Relaxed crystal structures

TiMoC2 (P63/mmc), relaxed in r2SCAN:
{"group": "P6_3/mmc", "cell": {"a": 2.994, "c": 10.824}, "sites": [["Mo", "2b", 0, 0, 0.25], ["Ti", "2a", 0, 0, 0], ["C", "4f", "1/3", "2/3", 0.1248]]}

TiC (P63/mmc), relaxed in r2SCAN:
{"group": "P6_3/mmc", "cell": {"a": 3.04, "c": 5.359}, "sites": [["Ti", "2a", 0, 0, 0], ["C", "2c", "1/3", "2/3", 0.25]]}

NbMoN2 (P63/mmc), relaxed in r2SCAN:
{"group": "P6_3/mmc", "cell": {"a": 2.901, "c": 11.441}, "sites": [["Nb", "2b", 0, 0, 0.25], ["Mo", "2a", 0, 0, 0], ["N", "4f", "1/3", "2/3", 0.1257]]}

WMoC2 (P63/mmc), relaxed in PBE:
{"group": "P6_3/mmc", "cell": {"a": 2.921, "c": 11.413}, "sites": [["W", "2b", 0, 0, 0.25], ["Mo", "2a", 0, 0, 0], ["C", "4f", "1/3", "2/3", 0.1269]]}

CrMoN2 (P63/mmc), relaxed in r2SCAN:
{"group": "P6_3/mmc", "cell": {"a": 2.792, "c": 10.951}, "sites": [["Cr", "2b", 0, 0, 0.25], ["Mo", "2a", 0, 0, 0], ["N", "4f", "1/3", "2/3", 0.1328]]}
